Triclinic FrRuCl2F4 from first principles

FrRuCl2F4 was built from FrOsF6 (R-3; itself a constructed crystal) by replacing Os by Ru, then replacing 33.3% of the F by Cl in an ordered pattern.

How was it computed?
Structure relaxed by PBEsol in our DFT code. Relaxed separately: the hybrid HSE06 (our DFT code).

Computing times, on virtual CPUs of a shared AMD EPYC server
Method | k-points | One run
PBEsol (our DFT code) | 5×5×5 | 1.9 min on 1 CPU
r2SCAN (our DFT code) | 5×5×5 | 1.7 min on 1 CPU
MS-PBEl (VASP) | 5×5×5 | not given
HSE06 (our DFT code) | 3×3×3 | 89 s on 2 CPUs
HSE12 (our DFT code) | 3×3×3 | 85 s on 2 CPUs
HSE06 (VASP) | 3×3×3 | not given
One run is the wall time to compute the 8-atom cell from scratch, at fixed geometry with those k-points, plus any analysis of its bands, orbitals and charges, which differs between methods. Semilocal runs correct the energies, forces and stresses of HSE06 (our DFT code) and HSE12 (our DFT code) for a coarse k-mesh, and a single run's time leaves them out.

An atom moved by 0.9 Å as the cell relaxed, so its bonds may not be those that it was built with. The cell's proportions changed by 85% as it relaxed. The HSE06 k-mesh is coarse, which can put its gap about 0.05 eV off. Bulk FrRuCl2F4 was computed with parallel spins. At its relaxed geometry under PBEsol, the lower of two antiparallel starts ends about 20 meV per magnetic atom lower, so the moment, gap and stability given are not the ground state's.

Where are the atoms?
The crystal is triclinic (P-1). Its primitive cell in JSON:
{"lattice_angstrom": [[5.2046, 3.0218, 1.9411], [-4.9395, 0.9266, 3.3432], [-1.6819, -4.7242, 3.3071]], "species": ["F", "F", "F", "F", "Cl", "Cl", "Ru", "Fr"], "fractional": [[0.7407, 0.8167, 0.4312], [0.2593, 0.1833, 0.5688], [0.7225, 0.4033, 0.8283], [0.2775, 0.5967, 0.1717], [0.3541, 0.6644, 0.6619], [0.6459, 0.3356, 0.3381], [0.5, 0.5, 0.5], [0.0, 0.0, 0.0]]}

What does the calculation predict?
Band gap (eV): PBEsol gives 0.56, HSE06 gives 2.45
Formation energy (eV/atom): PBEsol gives −1.723, HSE06 gives −1.826
Spin moment per atom (μB): PBEsol gives 0.38, HSE06 gives 0.38
Volume per atom (Å³): PBEsol gives 22.36, HSE06 gives 24.57

In PBEsol the valence edge is mainly Cl p and Ru d; the conduction edge is mainly Ru d. MS-PBEl in the program VASP disagrees on the volume per atom, giving 26.58 Å³.

What is known of its stability?
At 0 K, PBEsol finds no imaginary vibration at the zone centre.